Relaxed surfaces of ScTiCo2Si2 (P21/m)

Miller indices refer to the conventional cell with roughly a = 6.3 Å, b = 3.9 Å, c = 6.8 Å, beta = 89.8°. A slab's termination, or an adsorbate's site, needn't be the most stable one. Unless it was free, the lattice is the bulk crystal's, which may come from another functional.

A (101) slab (12 Co, 6 Sc, 12 Si and 6 Ti atoms, net moment 2.4 μB), relaxed in r2SCAN:
36
Lattice="3.894 0 0 0 9.2019 0 0 0 27.0289" pbc="T T F"
Sc 0.973 6.256 7.476
Si 0.973 9.038 7.452
Ti 2.92 1.795 7.797
Co 2.92 4.541 8.181
Si 0.973 3.526 8.31
Co 2.92 8.55 8.474
Co 0.973 1.296 9.24
Si 2.92 6.415 9.426
Co 0.973 5.334 9.968
Ti 0.973 7.989 10.251
Si 2.92 0.628 10.35
Sc 2.92 3.456 10.37
Sc 0.973 1.474 12.102
Si 0.973 4.28 12.063
Ti 2.92 6.129 12.137
Co 2.92 8.837 12.474
Si 0.973 7.733 12.973
Co 2.92 3.639 13.121
Co 0.973 5.563 13.908
Si 2.92 1.469 14.056
Co 0.973 0.365 14.555
Ti 0.973 3.073 14.892
Sc 2.92 7.728 14.927
Si 2.92 4.922 14.966
Sc 0.973 5.746 16.659
Si 0.973 8.574 16.679
Ti 2.92 1.213 16.778
Co 2.92 3.868 17.061
Si 0.973 2.787 17.603
Co 2.92 7.906 17.789
Co 0.973 0.652 18.555
Si 2.92 5.676 18.718
Co 0.973 4.661 18.848
Ti 0.973 7.406 19.232
Si 2.92 0.164 19.577
Sc 2.92 2.946 19.553

A (10-1) slab (12 Co, 6 Sc, 12 Si and 6 Ti atoms, net moment 2.4 μB), relaxed in r2SCAN:
36
Lattice="3.894 0 0 0 9.2382 0 0 0 27.0697" pbc="T T F"
Sc 2.92 3.494 7.558
Si 0.973 5.58 7.553
Ti 0.973 8.283 7.721
Co 2.92 0.685 8.209
Si 0.973 1.766 8.368
Co 2.92 5.966 8.561
Co 0.973 3.957 9.301
Si 2.92 8.109 9.439
Co 0.973 0.022 9.925
Ti 2.92 1.799 10.364
Si 2.92 4.501 10.416
Sc 0.973 6.455 10.381
Si 0.973 1.109 12.035
Ti 0.973 3.818 12.081
Sc 2.92 8.413 12.198
Co 2.92 5.634 12.523
Co 2.92 1.695 13.079
Si 0.973 6.727 13.136
Si 2.92 3.882 13.933
Co 0.973 8.914 13.991
Co 0.973 4.974 14.547
Sc 0.973 2.195 14.871
Si 2.92 0.261 15.035
Ti 2.92 6.79 14.988
Sc 2.92 4.153 16.688
Si 0.973 6.107 16.654
Ti 0.973 8.809 16.705
Co 2.92 1.348 17.145
Si 0.973 2.499 17.631
Co 2.92 6.651 17.769
Co 0.973 4.642 18.509
Si 2.92 8.843 18.702
Co 0.973 0.685 18.86
Ti 2.92 2.325 19.349
Si 2.92 5.028 19.516
Sc 0.973 7.114 19.512

A (100) slab (8 Co, 4 Sc, 8 Si and 4 Ti atoms, net moment 0.2 μB), relaxed in r2SCAN:
24
Lattice="3.894 0 0 0 6.7579 0 0 0 27.3886" pbc="T T F"
Sc 2.92 5.164 7.669
Si 2.92 0.87 8.76
Co 0.973 6.344 8.825
Si 0.973 4.05 9.237
Co 2.92 3.003 9.7
Ti 0.973 1.425 10.431
Ti 2.92 5.453 10.597
Co 0.973 3.788 11.508
Si 2.92 2.613 11.885
Si 0.973 6.08 12.267
Co 2.92 0.424 12.723
Sc 0.973 2.023 13.701
Sc 2.92 4.735 13.687
Co 0.973 6.333 14.666
Si 2.92 0.677 15.122
Si 0.973 4.145 15.504
Co 2.92 2.969 15.881
Ti 0.973 1.305 16.792
Ti 2.92 5.333 16.958
Co 0.973 3.755 17.689
Si 2.92 2.708 18.151
Co 2.92 0.414 18.563
Si 0.973 5.888 18.628
Sc 0.973 1.594 19.72

A (201) slab (16 Co, 8 Sc, 16 Si and 8 Ti atoms, net moment 1.4 μB), relaxed in r2SCAN:
48
Lattice="3.894 0 0 0 14.8777 0 0 0 26.4223" pbc="T T F"
Si 0.973 1.651 7.487
Ti 2.92 3.473 8.327
Sc 2.92 10.884 8.313
Co 2.92 1.025 8.382
Si 2.92 13.587 8.355
Co 0.973 12.491 8.922
Si 0.973 4.943 9.397
Sc 0.973 7.826 9.4
Co 0.973 2.553 9.608
Co 2.92 5.967 9.553
Ti 0.973 14.742 9.703
Si 0.973 10.555 10.196
Si 2.92 1.613 10.503
Ti 2.92 12.361 10.938
Co 2.92 9.719 11.027
Sc 2.92 4.287 11.338
Si 2.92 7.384 11.314
Co 0.973 6.177 11.517
Si 0.973 13.654 12.216
Co 2.92 14.848 12.152
Sc 0.973 1.865 12.372
Co 0.973 11.27 12.387
Ti 0.973 8.621 12.578
Si 0.973 4.541 13.228
Si 2.92 10.337 13.194
Ti 2.92 6.257 13.845
Co 2.92 3.608 14.035
Sc 2.92 13.012 14.05
Si 2.92 1.224 14.207
Co 0.973 0.03 14.27
Co 2.92 8.701 14.905
Si 0.973 7.493 15.108
Sc 0.973 10.59 15.085
Co 0.973 5.158 15.395
Ti 0.973 2.517 15.484
Si 0.973 13.264 15.919
Si 2.92 4.323 16.226
Ti 2.92 0.135 16.72
Co 2.92 12.324 16.815
Co 0.973 8.911 16.869
Sc 2.92 7.051 17.023
Si 2.92 9.934 17.026
Co 2.92 2.386 17.501
Co 0.973 13.853 18.04
Si 0.973 1.291 18.068
Sc 0.973 3.994 18.109
Ti 0.973 11.405 18.095
Si 2.92 13.226 18.935

A (101) slab (8 Co, 4 Sc, 8 Si and 4 Ti atoms), relaxed in RPBE:
24
Lattice="3.872 0 0 0 9.3393 0 0 0 22.6038" pbc="T T F"
Si 0.968 9.268 7.406
Sc 0.968 6.447 7.537
Ti 2.904 1.9 7.776
Co 2.904 4.709 8.24
Si 0.968 3.639 8.339
Co 2.904 8.776 8.483
Co 0.968 1.336 9.246
Si 2.904 6.613 9.496
Co 0.968 5.448 10.073
Si 2.904 0.681 10.412
Sc 2.904 3.525 10.441
Ti 0.968 8.169 10.432
Sc 0.968 1.575 12.163
Si 0.968 4.419 12.192
Ti 2.904 6.271 12.172
Co 2.904 8.992 12.531
Si 0.968 7.827 13.108
Co 2.904 3.764 13.358
Co 0.968 5.664 14.12
Si 2.904 1.461 14.265
Co 0.968 0.392 14.364
Ti 0.968 3.201 14.827
Sc 2.904 7.993 15.067
Si 2.904 5.171 15.197

A (101) slab with N added as an adsorbate (16 Co, 1 N, 8 Sc, 16 Si and 8 Ti atoms), relaxed in RPBE with the first 24 atoms held:
49
Lattice="7.7441 0 0 0 9.3393 0 0 0 22.6038" pbc="T T F"
Si 0.968 9.268 6.156
Si 4.84 9.268 6.156
Sc 0.968 6.447 6.287
Sc 4.84 6.447 6.287
Ti 2.904 1.9 6.526
Ti 6.776 1.9 6.526
Co 2.904 4.709 6.99
Co 6.776 4.709 6.99
Si 0.968 3.639 7.089
Si 4.84 3.639 7.089
Co 2.904 8.776 7.233
Co 6.776 8.776 7.233
Co 0.968 1.336 7.996
Co 4.84 1.336 7.996
Si 2.904 6.613 8.246
Si 6.776 6.613 8.246
Co 0.968 5.448 8.823
Co 4.84 5.448 8.823
Si 2.904 0.681 9.162
Si 6.776 0.681 9.162
Sc 2.904 3.525 9.191
Sc 6.776 3.525 9.191
Ti 0.968 8.169 9.182
Ti 4.84 8.169 9.182
Sc 1.015 1.582 10.944
Sc 4.793 1.582 10.944
Ti 6.776 6.239 10.893
Ti 2.904 6.254 10.927
Si 0.99 4.399 10.955
Si 4.819 4.399 10.955
Co 2.904 8.95 11.259
Co 6.776 8.955 11.251
Si 0.968 7.783 11.855
Si 4.84 7.783 11.855
Co 6.776 3.78 11.98
Co 2.904 3.727 12.085
Si 6.776 1.347 12.879
Co 0.952 5.614 12.885
Co 4.856 5.614 12.885
Co 0.988 0.364 13.097
Co 4.82 0.364 13.097
Si 2.904 1.541 13.131
Ti 0.629 3.179 13.847
Ti 5.179 3.179 13.847
Sc 2.904 7.973 13.798
Sc 6.776 7.961 13.796
Si 2.904 5.126 13.859
Si 6.776 5.222 14.012
N 6.776 3.611 14.901

A (101) slab with N added as an adsorbate (16 Co, 1 N, 8 Sc, 16 Si and 8 Ti atoms), relaxed in RPBE with the first 24 atoms held:
49
Lattice="7.7441 0 0 0 9.3393 0 0 0 22.6038" pbc="T T F"
Si 0.968 9.268 6.156
Si 4.84 9.268 6.156
Sc 0.968 6.447 6.287
Sc 4.84 6.447 6.287
Ti 2.904 1.9 6.526
Ti 6.776 1.9 6.526
Co 2.904 4.709 6.99
Co 6.776 4.709 6.99
Si 0.968 3.639 7.089
Si 4.84 3.639 7.089
Co 2.904 8.776 7.233
Co 6.776 8.776 7.233
Co 0.968 1.336 7.996
Co 4.84 1.336 7.996
Si 2.904 6.613 8.246
Si 6.776 6.613 8.246
Co 0.968 5.448 8.823
Co 4.84 5.448 8.823
Si 2.904 0.681 9.162
Si 6.776 0.681 9.162
Sc 2.904 3.525 9.191
Sc 6.776 3.525 9.191
Ti 0.968 8.169 9.182
Ti 4.84 8.169 9.182
Sc 0.996 1.577 10.935
Sc 4.812 1.577 10.935
Si 0.965 4.413 10.942
Si 4.843 4.413 10.942
Ti 2.904 6.282 10.892
Ti 6.776 6.257 10.94
Co 2.904 8.953 11.259
Co 6.776 8.988 11.268
Si 0.965 7.815 11.851
Si 4.843 7.815 11.851
Co 2.904 3.833 12.062
Co 6.776 3.767 12.077
Co 0.962 5.653 12.857
Co 4.846 5.653 12.857
Si 6.776 1.443 12.993
Co 0.992 0.389 13.097
Co 4.816 0.389 13.097
Si 2.904 1.48 13.186
Ti 0.91 3.177 13.644
Ti 4.898 3.177 13.644
Sc 2.904 7.915 13.782
Sc 6.776 7.975 13.781
Si 2.904 5.149 13.943
Si 6.776 5.143 13.972
N 2.904 3.213 14.086

A (101) slab (16 Co, 8 Sc, 16 Si and 8 Ti atoms), relaxed in RPBE with the first 24 atoms held:
48
Lattice="7.7441 0 0 0 9.3393 0 0 0 22.6038" pbc="T T F"
Si 0.968 9.268 6.156
Si 4.84 9.268 6.156
Sc 0.968 6.447 6.287
Sc 4.84 6.447 6.287
Ti 2.904 1.9 6.526
Ti 6.776 1.9 6.526
Co 2.904 4.709 6.99
Co 6.776 4.709 6.99
Si 0.968 3.639 7.089
Si 4.84 3.639 7.089
Co 2.904 8.776 7.233
Co 6.776 8.776 7.233
Co 0.968 1.336 7.996
Co 4.84 1.336 7.996
Si 2.904 6.613 8.246
Si 6.776 6.613 8.246
Co 0.968 5.448 8.823
Co 4.84 5.448 8.823
Si 2.904 0.681 9.162
Si 6.776 0.681 9.162
Sc 2.904 3.525 9.191
Sc 6.776 3.525 9.191
Ti 0.968 8.169 9.182
Ti 4.84 8.169 9.182
Sc 0.968 1.575 10.913
Sc 4.84 1.575 10.913
Si 0.968 4.42 10.943
Si 4.84 4.42 10.943
Ti 2.904 6.27 10.922
Ti 6.776 6.27 10.922
Co 2.904 8.993 11.28
Co 6.776 8.992 11.28
Si 0.968 7.828 11.856
Si 4.84 7.828 11.856
Co 2.904 3.764 12.107
Co 6.776 3.762 12.107
Co 0.968 5.666 12.873
Co 4.84 5.666 12.873
Si 2.904 1.461 13.017
Si 6.776 1.46 13.016
Co 0.968 0.392 13.115
Co 4.84 0.392 13.116
Ti 0.968 3.202 13.577
Ti 4.84 3.202 13.577
Sc 2.904 7.991 13.814
Sc 6.776 7.99 13.814
Si 2.904 5.17 13.948
Si 6.776 5.168 13.949
